Relaxed structures: F-43m CdTe(100) on Fm-3m CaO(100)

2 cells of CdTe(100) on 4 of CaO(100), with [001] along [011]; the film is strained by +3.9% and +3.9% in the plane and −5.5% along its normal. The learned potential PET-MAD placed the film on the substrate, for up to three pairs of terminations. DFT then relaxed up to 6 Å on each side of the interface, with the rest of the substrate held and the rest of the film rigid, and the same atoms of each slab alone.

The interface (32 Ca, 14 Cd, 32 O and 14 Te atoms), relaxed in r2SCAN+rVV10:
92
Lattice="6.7783 0 0 0 6.7783 0 0 0 51.84" pbc="T T F"
Ca 1.696 1.692 6.667
Ca 5.085 1.692 6.667
O -0.001 3.386 6.698
O 3.389 3.386 6.698
Ca 1.696 5.081 6.667
Ca 5.085 5.081 6.667
O -0.001 6.775 6.698
O 3.389 6.775 6.698
O 1.694 1.694 9.043
O 5.083 1.694 9.043
Ca 0.001 3.388 9.033
Ca 3.39 3.388 9.033
O 1.694 5.084 9.043
O 5.083 5.084 9.043
Ca 0.001 6.777 9.033
Ca 3.39 6.777 9.033
O 0 0 11.425
O 3.389 0 11.425
Ca 1.695 1.695 11.425
Ca 5.084 1.695 11.425
O 0 3.389 11.425
O 3.389 3.389 11.425
Ca 1.695 5.084 11.425
Ca 5.084 5.084 11.425
Ca 0 0 13.821
Ca 3.389 0 13.821
O 1.695 1.695 13.821
O 5.084 1.695 13.821
Ca 0 3.389 13.821
Ca 3.389 3.389 13.821
O 1.695 5.084 13.821
O 5.084 5.084 13.821
O 0 0 16.218
O 3.389 0 16.218
Ca 1.695 1.695 16.218
Ca 5.084 1.695 16.218
O 0 3.389 16.218
O 3.389 3.389 16.218
Ca 1.695 5.084 16.218
Ca 5.084 5.084 16.218
Ca 0 0 18.614
Ca 3.389 0 18.614
O 1.695 1.695 18.614
O 5.084 1.695 18.614
Ca 0 3.389 18.614
Ca 3.389 3.389 18.614
O 1.695 5.084 18.614
O 5.084 5.084 18.614
O 0.012 0.012 21.021
O 3.376 0.013 21.004
Ca 1.695 1.694 21.011
Ca 5.084 1.695 21.005
O 0.014 3.376 21.004
O 3.377 3.377 21.021
Ca 1.695 5.083 21.005
Ca 5.084 5.083 20.974
O 5.084 5.083 23.249
O 5.084 1.694 23.294
O 1.695 5.083 23.294
Ca 3.441 3.441 23.376
Ca 6.742 3.426 23.402
Ca 3.427 6.741 23.401
Ca 6.727 6.726 23.375
O 1.695 1.694 23.556
Cd 1.697 1.691 25.813
Te 6.641 3.524 26.666
Te 3.53 6.635 26.665
Cd 5.086 1.689 28.225
Cd 1.698 5.079 28.225
Te 3.388 3.38 29.761
Te 0.007 6.777 29.761
Cd 1.697 1.689 31.291
Cd 5.086 5.078 31.291
Te 0.003 3.384 32.833
Te 3.392 6.773 32.833
Cd 5.086 1.689 34.375
Cd 1.697 5.078 34.375
Te 3.392 3.384 35.916
Te 0.003 6.773 35.916
Cd 1.697 1.689 37.458
Cd 5.086 5.078 37.458
Te 0.003 3.384 38.999
Te 3.392 6.773 38.999
Cd 5.086 1.689 40.541
Cd 1.697 5.078 40.541
Te 6.769 0.004 42.08
Te 3.397 3.373 42.082
Cd 1.691 1.69 43.643
Cd 5.081 5.08 43.643
Cd 5.085 1.697 45.212
Te 0.174 3.564 45.226
Te 3.219 6.61 45.228

The strained slab of F-43m CdTe(100) alone (14 Cd and 14 Te atoms), relaxed in r2SCAN+rVV10:
28
Lattice="6.7783 0 0 0 6.7783 0 0 0 32" pbc="T T F"
Cd 1.688 1.681 6.714
Te 6.607 3.553 6.691
Te 3.559 6.597 6.685
Cd 5.083 1.683 8.274
Cd 1.699 5.075 8.278
Te 0.011 0.003 9.839
Te 3.384 3.371 9.841
Cd 1.697 1.686 11.379
Cd 5.086 5.075 11.379
Te 0.002 3.381 12.92
Te 3.392 6.77 12.92
Cd 5.086 1.686 14.462
Cd 1.697 5.075 14.462
Te 3.392 3.381 16.003
Te 0.002 6.77 16.003
Cd 1.697 1.686 17.545
Cd 5.086 5.075 17.545
Te 0.002 3.381 19.087
Te 3.392 6.77 19.087
Cd 5.086 1.686 20.628
Cd 1.697 5.075 20.628
Te 6.769 0.001 22.168
Te 3.397 3.37 22.169
Cd 1.691 1.687 23.73
Cd 5.081 5.077 23.73
Cd 5.085 1.694 25.3
Te 0.174 3.561 25.313
Te 3.219 6.607 25.315

The interface (32 Ca, 14 Cd, 32 O and 14 Te atoms), relaxed in r2SCAN+rVV10:
92
Lattice="6.7783 0 0 0 6.7783 0 0 0 56" pbc="T T F"
Ca 1.696 1.692 7.144
Ca 5.085 1.692 7.144
Ca 1.696 5.081 7.144
Ca 5.085 5.081 7.144
O -0.001 3.386 7.175
O 3.389 3.386 7.175
O -0.001 6.775 7.175
O 3.389 6.775 7.175
O 1.694 1.694 9.519
O 5.083 1.694 9.519
Ca 0.001 3.388 9.509
Ca 3.39 3.388 9.509
O 1.694 5.084 9.519
O 5.083 5.084 9.519
Ca 0.001 6.777 9.509
Ca 3.39 6.777 9.509
O 0 0 11.901
O 3.389 0 11.901
Ca 1.695 1.695 11.901
Ca 5.084 1.695 11.901
O 0 3.389 11.901
O 3.389 3.389 11.901
Ca 1.695 5.084 11.901
Ca 5.084 5.084 11.901
Ca 0 0 14.298
Ca 3.389 0 14.298
O 1.695 1.695 14.298
O 5.084 1.695 14.298
Ca 0 3.389 14.298
Ca 3.389 3.389 14.298
O 1.695 5.084 14.298
O 5.084 5.084 14.298
O 0 0 16.694
O 3.389 0 16.694
Ca 1.695 1.695 16.694
Ca 5.084 1.695 16.694
O 0 3.389 16.694
O 3.389 3.389 16.694
Ca 1.695 5.084 16.694
Ca 5.084 5.084 16.694
Ca 0 0 19.091
Ca 3.389 0 19.091
O 1.695 1.695 19.091
O 5.084 1.695 19.091
Ca 0 3.389 19.091
Ca 3.389 3.389 19.091
O 1.695 5.084 19.091
O 5.084 5.084 19.091
Ca 1.694 1.694 21.472
Ca 5.083 1.694 21.484
O 3.389 3.389 21.494
O 6.776 3.39 21.495
Ca 1.694 5.083 21.484
Ca 5.083 5.083 21.465
O 3.39 6.776 21.495
O 6.777 6.777 21.494
Ca 0.022 0.023 23.847
O 1.693 1.694 23.816
O 5.083 1.694 23.8
Ca 3.364 3.364 23.846
O 1.693 5.083 23.8
O 5.083 5.083 23.795
Ca 3.372 0.015 23.876
Ca 0.014 3.373 23.876
Te 5.066 5.075 26.381
Cd 3.957 3.982 28.663
Cd 6.148 6.172 28.672
Te 5.045 1.684 29.966
Te 1.661 5.069 29.967
Cd 3.331 0.007 31.527
Cd 6.763 3.353 31.527
Te 1.659 1.681 33.066
Te 5.048 5.071 33.066
Cd 3.353 3.376 34.607
Cd 6.742 6.765 34.607
Te 5.048 1.681 36.149
Te 1.659 5.071 36.149
Cd 6.742 3.376 37.691
Cd 3.353 6.765 37.691
Te 1.659 1.681 39.232
Te 5.048 5.071 39.232
Cd 3.353 3.376 40.774
Cd 6.742 6.765 40.774
Te 5.048 1.681 42.315
Te 1.659 5.071 42.315
Cd 3.368 0.006 43.845
Cd 6.726 3.36 43.847
Te 1.663 1.686 45.41
Te 5.051 5.08 45.406
Cd 2.904 3.848 46.8
Cd 0.423 6.325 46.81
Te 1.608 5.026 48.84

The strained slab of F-43m CdTe(100) alone (14 Cd and 14 Te atoms), relaxed in r2SCAN+rVV10:
28
Lattice="6.7783 0 0 0 6.7783 0 0 0 35.84" pbc="T T F"
Te 5.019 5.082 6.773
Cd 3.801 3.82 8.793
Cd 6.286 6.299 8.791
Te 5.041 1.673 10.207
Te 1.65 5.062 10.211
Cd 6.746 3.353 11.763
Cd 3.327 6.777 11.762
Te 1.647 1.675 13.296
Te 5.036 5.064 13.296
Cd 3.341 3.37 14.837
Cd 6.731 6.759 14.837
Te 5.036 1.675 16.379
Te 1.647 5.064 16.379
Cd 6.731 3.37 17.92
Cd 3.341 6.759 17.92
Te 1.647 1.675 19.462
Te 5.036 5.064 19.462
Cd 3.341 3.37 21.004
Cd 6.731 6.759 21.004
Te 5.036 1.675 22.545
Te 1.647 5.064 22.545
Cd 3.356 0 24.075
Cd 6.714 3.353 24.077
Te 1.651 1.68 25.64
Te 5.039 5.074 25.636
Cd 2.892 3.842 27.03
Cd 0.411 6.319 27.04
Te 1.596 5.02 29.07
